Relaxed structures from a DFT study of gaseous HfOI2; name: diiodooxohafnium

They can include metastable forms and fragments. An ion may have rearranged or come apart. Learned potentials proposed many of the starting structures.

The neutral form of HfOI2 (1 Hf, 2 I and 1 O atoms, singlet), relaxed in ωB97X-D3(BJ):
4
pbc="F F F"
Hf 0.01 -0.153 0.085
O 0.448 -1.833 0.043
I -2.458 0.428 -0.841
I 2 1.558 0.713

The cation of HfOI2 (1 Hf, 2 I and 1 O atoms, charge +1, doublet), relaxed in ωB97X-D3(BJ):
4
pbc="F F F"
Hf -0.11 -0.618 0.779
O 0.501 -1.917 -0.15
I -1.698 0.912 -0.811
I 1.307 1.623 0.182

The anion of HfOI2 (1 Hf, 2 I and 1 O atoms, charge -1, doublet), relaxed in ωB97X-D3(BJ):
4
pbc="F F F"
Hf 0.024 -0.135 0.028
O 0.334 -1.843 0.372
I -2.51 0.411 -0.988
I 2.153 1.568 0.589
